Relaxed structures: amorphous Zr73Ni22Cu5

A learned potential made each cell by melting and quenching, and DFT then relaxed it at 0 K.

A cell of the glass, with its volume free (Cu4Ni22Zr72), relaxed in r2SCAN:
98
Lattice="12.4638 0 0 0 12.4638 0 0 0 12.4638" pbc="T T T"
Zr 6.399 8.888 0.019
Ni 2.945 5.518 0.374
Zr 12.027 8.924 0.461
Zr 9.495 0.888 0.647
Zr 7.653 5.958 0.648
Zr 10.766 3.921 0.878
Zr 6.698 11.762 1.047
Ni 8.109 3.445 1.131
Ni 4.916 1.533 1.249
Zr 2.512 8.606 1.202
Zr 5.202 3.973 1.277
Zr 2.072 3.283 1.366
Zr 0.503 6.167 1.385
Zr 12.384 11.891 1.485
Zr 2.921 0.236 1.579
Ni 12.263 1.999 1.605
Zr 10.079 7.198 1.804
Zr 9.595 10.362 1.765
Zr 4.911 6.874 1.916
Zr 4.779 9.972 2.404
Zr 7.103 1.952 2.885
Ni 9.371 4.872 2.911
Zr 7.435 8.462 3.118
Zr 10.223 1.944 3.421
Zr 2.641 5.187 3.416
Cu 5.177 12.433 3.371
Zr 6.745 5.067 3.634
Zr 12.351 8.435 3.558
Zr 2.008 10.803 3.681
Zr 4.064 2.416 3.803
Zr 11.968 4.484 3.828
Zr 1.103 1.543 3.933
Zr 3.207 7.989 4.111
Zr 7.95 11.617 4.109
Zr 11.444 11.483 4.238
Ni 9.816 9.468 4.266
Ni 5.647 7.658 4.661
Zr 10.007 6.908 4.951
Ni 3.29 12.37 5.182
Zr 5.278 10.389 5.301
Cu 8.48 1.474 5.403
Ni 1.557 3.813 5.355
Zr 9.243 4.176 5.463
Ni 1.067 9.439 5.593
Ni 5.52 0.723 5.665
Zr 4.108 5.348 5.922
Zr 6.205 3.094 6.046
Zr 1.098 6.583 5.955
Zr 11.611 2.349 6.144
Zr 7.136 6.225 6.261
Zr 8.042 9.21 6.287
Ni 11.537 5.269 6.524
Zr 3.136 2.012 6.612
Zr 0.939 11.827 6.623
Zr 11.322 9.131 6.721
Zr 10.055 12.051 6.734
Zr 3.224 8.919 6.834
Ni 5.334 7.677 7.131
Zr 7.21 12.13 7.27
Zr 8.535 2.598 7.866
Ni 5.866 9.972 7.884
Zr 1.423 3.951 8.05
Zr 3.844 11.759 8.061
Ni 4.082 3.826 8.219
Zr 9.453 6.768 8.269
Ni 11.63 11.116 8.649
Zr 3.452 6.396 8.737
Zr 10.939 4.053 8.82
Zr 0.114 6.564 8.807
Zr 12.249 1.236 8.875
Zr 6.432 4.833 8.883
Zr 1.195 9.485 8.884
Zr 9.173 10.035 8.927
Zr 5.712 1.796 8.97
Ni 2.662 1.795 9.172
Zr 6.747 8.007 9.275
Ni 1.604 12.016 9.482
Zr 9.128 0.552 9.812
Cu 11.375 8.753 9.986
Zr 3.996 9.218 10.047
Zr 6.413 11.185 10.192
Ni 8.013 6.216 10.603
Zr 3.803 3.441 10.907
Zr 8.883 3.616 10.913
Zr 0.649 4.327 11.085
Zr 4.076 0.306 11.157
Zr 1.766 7.259 11.171
Zr 11.307 11.372 11.188
Cu 11.125 2.008 11.279
Zr 4.94 6.333 11.342
Zr 10.732 6.29 11.301
Ni 6.521 4.238 11.464
Zr 1.123 1.33 11.621
Zr 9.112 8.804 11.555
Zr 1.835 10.793 11.701
Ni 8.528 11.337 11.75
Zr 6.745 1.668 11.817
Ni 4.374 10.491 12.375

A cell of the glass, with its volume free (Cu6Ni22Zr74), relaxed in r2SCAN:
102
Lattice="12.6119 0 0 0 12.6119 0 0 0 12.6119" pbc="T T T"
Zr 7.381 8.888 0.123
Cu 4.737 9.793 0.115
Zr 0.643 12.111 0.232
Zr 5.589 6.187 0.398
Zr 11.888 4.417 0.527
Zr 5.27 2.928 0.673
Zr 3.064 7.599 0.829
Zr 8.925 2.916 0.889
Zr 8.554 5.92 1.098
Zr 6.124 11.847 1.14
Zr 2.059 1.963 1.222
Zr 10.971 7.61 1.736
Zr 0.691 9.401 1.688
Zr 9.231 0.032 1.795
Zr 3.15 11.4 1.813
Ni 0.796 6.116 2.1
Zr 11.567 1.768 2.226
Ni 6.978 4.184 2.233
Ni 11.333 11.142 2.232
Ni 4.252 1.298 2.281
Cu 6.893 1.49 2.307
Zr 8.548 9.853 2.429
Zr 3.151 4.614 2.495
Ni 0.686 3.658 2.615
Ni 7.304 7.588 2.625
Zr 5.357 9.388 2.934
Zr 10.668 4.761 3.353
Zr 5.26 6.35 3.38
Zr 0.76 12.086 3.622
Zr 2.454 7.376 3.721
Ni 9.547 7.432 3.686
Cu 12.234 7.355 3.94
Ni 3.021 9.932 3.938
Zr 8.799 2.385 3.992
Zr 5.525 3.006 4.126
Zr 5.152 12.45 4.197
Zr 2.557 2.058 4.34
Zr 7.873 5.554 4.41
Zr 10.726 9.852 4.41
Ni 10.657 12.603 4.366
Zr 8.186 11.892 4.609
Zr 0.713 4.995 4.739
Zr 11.908 2.138 5.155
Zr 7.641 8.765 5.276
Zr 0.859 9.266 5.339
Ni 5.475 10.306 5.698
Ni 7.057 1.569 5.767
Zr 3.674 4.904 5.843
Cu 5.771 6.59 6.016
Zr 10.603 6.916 6.048
Zr 2.949 11.495 6
Ni 6.546 4.092 6.216
Zr 3.874 8.379 6.245
Ni 1.617 1.024 6.402
Zr 9.351 3.929 6.418
Ni 1.624 3.382 6.529
Zr 12.4 11.884 6.549
Zr 9.663 1.031 6.945
Zr 4.335 1.857 6.95
Ni 7.904 6.277 6.96
Ni 11.709 9.241 7.128
Zr 1.174 6.765 7.187
Zr 9.604 10.613 7.281
Zr 6.725 11.905 7.27
Zr 11.977 4.388 7.509
Ni 9.194 8.159 7.767
Zr 6.629 8.568 8.057
Zr 7.181 2.369 8.264
Ni 3.725 6.801 8.29
Zr 1.603 9.599 8.31
Zr 12.378 1.656 8.399
Zr 5.799 5.255 8.381
Zr 4.237 10.57 8.604
Zr 2.455 4.239 8.813
Zr 9.487 5.716 8.89
Zr 2.304 0.156 8.96
Ni 5.453 0.451 9.217
Zr 11.795 7.911 9.222
Zr 9.909 2.849 9.715
Zr 9.032 12.533 9.67
Zr 12.038 11.43 9.852
Zr 9.214 9.494 9.973
Zr 4.479 2.646 10.208
Zr 12.448 4.858 10.267
Zr 1.985 7.169 10.306
Zr 4.74 8.179 10.459
Zr 6.298 10.901 10.464
Zr 7.475 7.026 10.571
Cu 4.496 5.481 10.703
Zr 1.244 2.074 10.94
Zr 7.197 4.15 11.145
Ni 12.593 9.302 11.423
Zr 2.389 10.127 11.38
Zr 7.086 1.184 11.503
Ni 9.735 4.697 11.548
Zr 10.481 7.183 11.631
Zr 3.864 0.246 11.74
Zr 10.912 1.178 11.9
Ni 8.332 11.483 12.117
Zr 2.38 4.67 12.21
Cu 0.444 6.972 12.442
Zr 10.594 10.497 12.494

A cell of the glass, with its volume free (Cu4Ni22Zr72), relaxed in r2SCAN:
98
Lattice="12.4794 0 0 0 12.4794 0 0 0 12.4794" pbc="T T T"
Zr 11.434 10.169 0.011
Zr 5.813 11.792 0.148
Zr 1.032 5.327 0.169
Zr 4.447 9.208 0.386
Zr 6.673 2.422 0.535
Zr 1.282 2.06 0.639
Zr 10.503 1.245 0.738
Zr 8.294 5.231 0.744
Ni 11.176 3.811 0.777
Ni 6.886 9.163 0.996
Zr 3.652 3.87 1.24
Zr 1.368 8.826 1.219
Zr 8.755 10.954 1.213
Zr 11.144 6.823 1.689
Zr 4.08 0.871 1.859
Zr 5.399 6.573 1.866
Cu 2.654 6.535 1.983
Zr 0.75 11.795 2.116
Ni 3.372 10.749 2.155
Zr 7.874 0.851 2.838
Zr 0.335 4.386 2.761
Zr 5.991 10.798 2.949
Ni 10.558 12.032 2.86
Zr 9.549 3.509 2.991
Zr 8.172 8.255 3.048
Zr 6.365 4.001 3.079
Zr 11.211 9.499 3.098
Ni 8.137 5.827 3.3
Zr 11.815 1.61 3.609
Ni 1.642 9.792 3.634
Zr 2.145 1.514 3.813
Zr 3.961 8.453 3.809
Zr 3.659 5.009 4.123
Zr 0.964 7.274 4.135
Cu 8.781 10.865 4.068
Zr 10.601 6.133 4.491
Zr 5.076 1.724 4.747
Ni 7.684 2.423 4.817
Zr 3.534 11.353 4.765
Zr 5.986 6.751 5.082
Zr 0.152 11.14 5.237
Ni 6.988 12.451 5.21
Ni 8.44 7.272 5.443
Zr 9.647 0.596 5.5
Zr 1.348 3.835 5.456
Zr 6.864 9.879 5.589
Ni 5.632 4.062 5.741
Zr 8.155 4.727 5.841
Ni 2.269 9.099 5.907
Zr 10.786 3.484 6.014
Zr 10.002 9.136 6.05
Ni 0.071 5.958 6.355
Cu 2.888 0.974 6.481
Zr 0.174 1.278 6.661
Zr 2.809 6.366 6.769
Zr 4.563 8.936 7.041
Zr 0.21 8.517 7.221
Zr 5.294 12.084 7.247
Zr 7.147 2.024 7.313
Zr 3.73 3.263 7.508
Zr 10.381 6.208 7.707
Zr 2.21 11.07 7.692
Zr 7.705 7.979 7.808
Zr 8.577 11.37 7.851
Zr 5.93 5.259 8.065
Zr 0.601 4.02 8.203
Ni 8.391 4.081 8.316
Zr 11.796 11.439 8.424
Zr 10.094 1.68 8.495
Ni 6.339 10.094 8.492
Ni 2.614 8.287 8.638
Ni 4.339 1.15 8.919
Ni 3.442 5.734 9.135
Ni 10.591 4.169 9.225
Zr 1.697 0.985 9.444
Zr 10.461 8.678 9.532
Ni 5.966 3.026 9.591
Zr 0.703 6.604 9.601
Zr 5.146 7.696 9.787
Zr 6.872 0.383 9.94
Zr 8.101 6.09 10.093
Zr 4.33 10.805 10.061
Zr 1.096 9.644 10.275
Zr 2.56 3.836 10.501
Zr 7.405 9.914 10.728
Zr 9.884 11.918 10.677
Zr 11.976 2.688 10.809
Zr 8.538 3.022 10.795
Zr 10.695 5.593 11.312
Zr 4.319 1.635 11.383
Zr 5.451 4.798 11.363
Ni 12.378 0.1 11.51
Zr 2.958 7.13 11.574
Ni 12.245 7.745 11.802
Cu 6.477 7.286 12.037
Zr 2.311 11.73 12.089
Ni 8.18 0.553 12.208
Zr 9.055 8.056 12.322

A cell of the glass, with its volume free (Cu6Ni22Zr74), relaxed in r2SCAN:
102
Lattice="12.6095 0 0 0 12.6095 0 0 0 12.6095" pbc="T T T"
Zr 6.782 0.88 0.212
Zr 0.315 4.723 0.346
Ni 11.348 2.612 0.354
Zr 3.856 2.741 0.393
Zr 3.403 12.503 0.624
Zr 11.17 7.353 0.702
Zr 5.52 5.38 0.887
Zr 8.314 5.728 0.906
Ni 8.998 8.733 0.851
Ni 8.86 3.079 1.039
Zr 9.84 0.667 1.076
Zr 5.903 10.771 1.188
Zr 3.868 8.277 1.251
Zr 1.064 9.598 1.404
Cu 6.591 3.138 1.531
Ni 10.576 4.85 1.482
Zr 10.873 10.435 1.686
Zr 0.294 0.293 1.778
Ni 1.038 7.109 1.779
Zr 2.849 5.376 1.947
Ni 8.286 11.414 1.994
Zr 6.966 8.257 2.285
Ni 5.139 0.805 2.428
Zr 1.166 3.136 2.57
Zr 10.711 2.812 3.059
Zr 3.622 10.974 3.211
Zr 7.757 1.358 3.339
Ni 9.067 9.662 3.427
Zr 12.304 5.586 3.514
Zr 9.582 7.208 3.482
Zr 4.904 3.354 3.562
Zr 2.656 1.209 3.81
Zr 5.166 6.337 3.806
Zr 2.355 8.117 3.944
Ni 5.064 8.967 3.874
Zr 8.059 4.671 3.979
Zr 11.966 8.522 4.15
Zr 0.678 11.086 4.087
Zr 10.137 12.247 4.067
Ni 12.444 0.972 4.309
Zr 6.963 10.824 4.276
Zr 2.591 5.205 5.03
Zr 5.385 0.765 5.184
Ni 10.717 4.577 5.305
Ni 6.895 2.875 5.416
Zr 0.355 3.026 5.585
Zr 7.225 7.843 5.692
Zr 9.662 9.746 5.924
Zr 9.725 2.306 5.962
Zr 4.264 10.642 5.964
Zr 4.131 7.68 6.406
Zr 3.692 2.817 6.537
Zr 5.9 5.25 6.545
Zr 10.062 6.735 6.48
Zr 1.253 9.418 6.512
Zr 8.161 0.063 6.586
Ni 8.52 4.448 6.586
Zr 11.675 12.279 6.591
Zr 2.101 0.022 6.66
Zr 0.479 6.312 6.768
Ni 1.633 4.045 7.614
Ni 11.64 8.991 7.639
Zr 6.824 10.332 7.7
Zr 6.712 2.719 7.926
Zr 11.131 4.185 8.036
Ni 8.676 8.26 8.147
Zr 5.039 0.293 8.216
Cu 10.368 1.022 8.491
Zr 0.585 1.709 8.549
Zr 3.111 6.046 8.561
Zr 3.626 9.898 8.627
Zr 8.305 5.556 8.809
Zr 6.02 7.512 8.944
Zr 9.843 10.484 8.975
Zr 0.503 11.022 9.035
Cu 1.283 8.268 9.057
Ni 5.535 4.859 9.187
Cu 9.04 2.917 9.258
Zr 11.422 7.037 9.401
Zr 3.677 2.987 9.566
Zr 7.892 0.393 9.795
Zr 0.858 4.608 9.987
Ni 7.455 9.652 9.978
Zr 2.786 0.095 10.164
Cu 11.371 2.589 10.371
Ni 3.812 8.024 10.418
Ni 5.23 1.316 10.74
Zr 5.5 11.187 10.82
Zr 11.059 12.575 10.937
Zr 8.888 7.737 10.964
Zr 6.799 3.46 11.136
Ni 6.896 5.953 11.076
Zr 10.056 4.615 11.318
Zr 11.638 9.57 11.348
Zr 3.711 5.476 11.363
Ni 9.194 1.898 11.507
Zr 2.713 10 11.52
Zr 1.333 7.362 11.644
Zr 0.999 1.898 11.761
Zr 6.005 8.242 11.9
Zr 8.551 10.843 11.936
Cu 0.766 11.734 12.027

A cell of the glass, with its volume free (Cu4Ni22Zr72), relaxed in r2SCAN:
98
Lattice="12.4791 0 0 0 12.4791 0 0 0 12.4791" pbc="T T T"
Zr 3.918 11.334 0.235
Zr 9.672 0.152 0.325
Zr 7.91 2.895 0.527
Zr 10.012 5.262 0.452
Ni 2.55 5.685 0.535
Zr 6.968 12.105 0.502
Zr 0.651 4.026 0.589
Ni 10.249 7.843 0.593
Zr 0.677 0.725 0.692
Zr 5.044 5.232 0.734
Zr 0.263 7.245 0.806
Zr 3.253 2.434 1.05
Ni 5.697 2.02 1.208
Zr 3.65 8.046 1.26
Zr 8.826 9.663 1.426
Zr 1.45 10.156 1.602
Zr 7.181 7.016 1.975
Zr 10.551 2.918 2.391
Zr 5.958 9.868 2.371
Ni 8.215 4.647 2.484
Ni 2.387 0.03 2.672
Zr 11.127 12.278 2.754
Zr 4.989 0.297 2.952
Zr 11.349 9.271 2.986
Zr 2.832 4.92 3.079
Zr 9.907 6.749 3.107
Ni 8.555 11.505 3.109
Zr 7.951 1.548 3.431
Zr 5.84 3.902 3.371
Zr 0.841 2.022 3.454
Zr 1.597 7.633 3.551
Ni 3.622 2.276 3.694
Zr 3.506 10.064 3.773
Zr 12.223 5.034 4.045
Zr 4.781 7.247 4.066
Ni 7.191 6.089 4.721
Zr 7.829 8.626 4.721
Zr 0.526 10.923 4.781
Zr 9.094 4.299 4.927
Zr 7.002 11.654 5.113
Zr 10.53 1.629 5.206
Ni 5.428 9.714 5.315
Zr 9.988 10.782 5.348
Zr 2.729 0.134 5.454
Zr 2.291 3.178 5.731
Ni 9.501 6.962 5.734
Zr 11.843 8.038 5.746
Zr 5.232 1.762 5.869
Ni 6.885 3.705 5.954
Zr 1.786 6.128 6.115
Ni 12.252 3.481 6.208
Zr 4.829 5.133 6.157
Zr 2.63 8.967 6.495
Zr 0.252 0.823 6.82
Zr 7.958 1.378 6.982
Zr 5.668 8.115 7.168
Ni 12.068 10.164 7.166
Zr 10.959 5.495 7.329
Zr 4.629 11.256 7.292
Zr 7.759 6.008 7.45
Ni 8.737 3.705 7.627
Ni 3.539 4.097 7.989
Zr 10.154 11.888 8.003
Zr 9.774 8.574 8.081
Zr 7.437 10.705 8.099
Zr 3.084 1.478 8.271
Zr 10.718 2.489 8.468
Zr 0.987 4.129 8.538
Zr 0.412 7.663 8.523
Zr 1.612 11.084 8.46
Ni 5.858 0.635 8.638
Zr 5.977 3.339 8.597
Zr 3.237 6.656 8.723
Ni 7.067 8.593 9.424
Cu 11.778 9.986 9.643
Zr 4.414 9.403 9.669
Ni 3.691 11.886 9.92
Zr 8.242 1.031 10.11
Zr 11.661 0.072 10.238
Zr 8.601 4.307 10.164
Zr 5.873 6.253 10.161
Zr 11.491 5.395 10.396
Ni 6.129 11.316 10.447
Zr 1.571 1.869 10.777
Zr 3.258 4.348 10.776
Zr 8.975 10.467 10.776
Ni 1.376 6.279 10.872
Cu 11.413 7.99 10.902
Zr 4.998 1.304 11.011
Zr 8.754 7.345 10.96
Zr 1.767 8.86 11.099
Cu 1.589 11.48 11.229
Cu 6.065 3.652 11.276
Ni 3.768 7.126 11.347
Zr 10.879 2.613 11.658
Zr 6.27 8.921 12.078
Ni 7.419 5.561 12.298
Zr 11.619 10.281 12.433

A cell of the glass, with its volume free (Cu6Ni22Zr74), relaxed in r2SCAN:
102
Lattice="12.6 0 0 0 12.6 0 0 0 12.6" pbc="T T T"
Zr 1.493 9.547 0.187
Ni 10.143 3.342 0.295
Ni 9.831 6.144 0.305
Zr 8.206 11.561 0.403
Zr 3.421 1.964 0.537
Zr 5.261 5.001 0.517
Zr 11.116 10.157 0.928
Ni 7.213 6.688 0.967
Zr 6.396 9.276 1.037
Ni 1.592 3.53 1.172
Zr 1.104 12.566 1.306
Zr 3.929 11.493 1.436
Zr 2.156 6.179 1.496
Zr 11.964 7.391 1.597
Zr 8.311 4.397 1.837
Zr 6.153 2.144 1.854
Zr 11.912 2.324 1.939
Zr 9.035 1.149 2.313
Ni 10.655 5.101 2.357
Zr 4.187 7.946 2.458
Zr 8.885 7.613 2.553
Zr 1.425 9.578 2.884
Zr 6.49 11.927 2.946
Zr 3.902 4.024 2.978
Ni 1.814 1.845 3.202
Zr 0.342 4.498 3.356
Zr 9.08 10.626 3.377
Zr 11.788 11.864 3.39
Ni 11.289 8.957 3.462
Ni 4.266 10.526 3.62
Zr 6.302 6.024 3.676
Ni 7.016 3.325 3.931
Zr 4.323 1.281 3.997
Ni 10.303 1.05 4.446
Zr 6.419 9.107 4.353
Zr 9.799 3.564 4.544
Zr 2.098 11.95 4.524
Zr 1.289 6.838 4.55
Ni 3.92 6.066 4.745
Zr 10.787 6.589 4.676
Zr 7.593 1.012 5.116
Zr 0.005 1.864 5.162
Zr 3.274 8.848 5.274
Zr 2.424 3.781 5.383
Cu 7.824 5.025 5.6
Ni 10.038 9.361 5.58
Zr 0.091 9.512 5.604
Ni 7.891 10.92 5.772
Zr 5.071 11.748 5.922
Zr 5.418 3.679 6.065
Zr 8.287 7.62 6.072
Zr 10.344 11.844 6.255
Zr 12.397 4.723 6.577
Zr 5.255 6.806 6.707
Ni 7.784 2.9 6.789
Cu 0.379 12.395 6.883
Zr 3.076 1.223 6.996
Ni 5.684 1.397 7.245
Zr 10.217 2.255 7.27
Zr 1.621 7.476 7.531
Zr 6.481 9.732 7.524
Zr 2.616 10.57 7.521
Zr 11.148 7.563 7.66
Zr 9.465 5.107 7.839
Ni 6.843 5.117 7.967
Zr 7.771 0.023 8.107
Zr 2.913 4.538 8.068
Zr 0.575 2.378 8.364
Zr 9.39 9.903 8.444
Zr 12.353 10.301 8.657
Zr 7.753 7.398 9.115
Zr 4.776 11.88 9.052
Zr 7.058 2.79 9.212
Zr 4.517 8.485 9.157
Cu 1.397 12.538 9.161
Zr 10.917 0.185 9.291
Zr 0.059 5.484 9.453
Ni 2.773 6.577 9.682
Zr 3.735 2.188 9.92
Zr 5.207 5.359 9.929
Zr 2.008 9.248 10.102
Zr 10.419 3.094 10.242
Ni 10.217 6.162 10.252
Ni 8.511 0.135 10.544
Zr 7.098 10.226 10.469
Zr 11.56 8.303 10.898
Cu 10.079 10.733 10.985
Ni 0.043 11.378 11.245
Zr 8.075 5.172 11.262
Ni 6.394 7.442 11.35
Zr 2.664 12.164 11.339
Zr 0.637 1.988 11.424
Zr 2.553 4.561 11.385
Ni 5.565 3.099 11.487
Cu 4.467 10.17 11.542
Cu 1.219 6.974 11.638
Zr 5.736 0.206 11.681
Zr 3.983 7.547 12.011
Zr 8.874 8.311 12.05
Zr 8.027 2.164 12.066
Zr 10.847 0.468 12.39
Zr 12.089 4.934 12.398
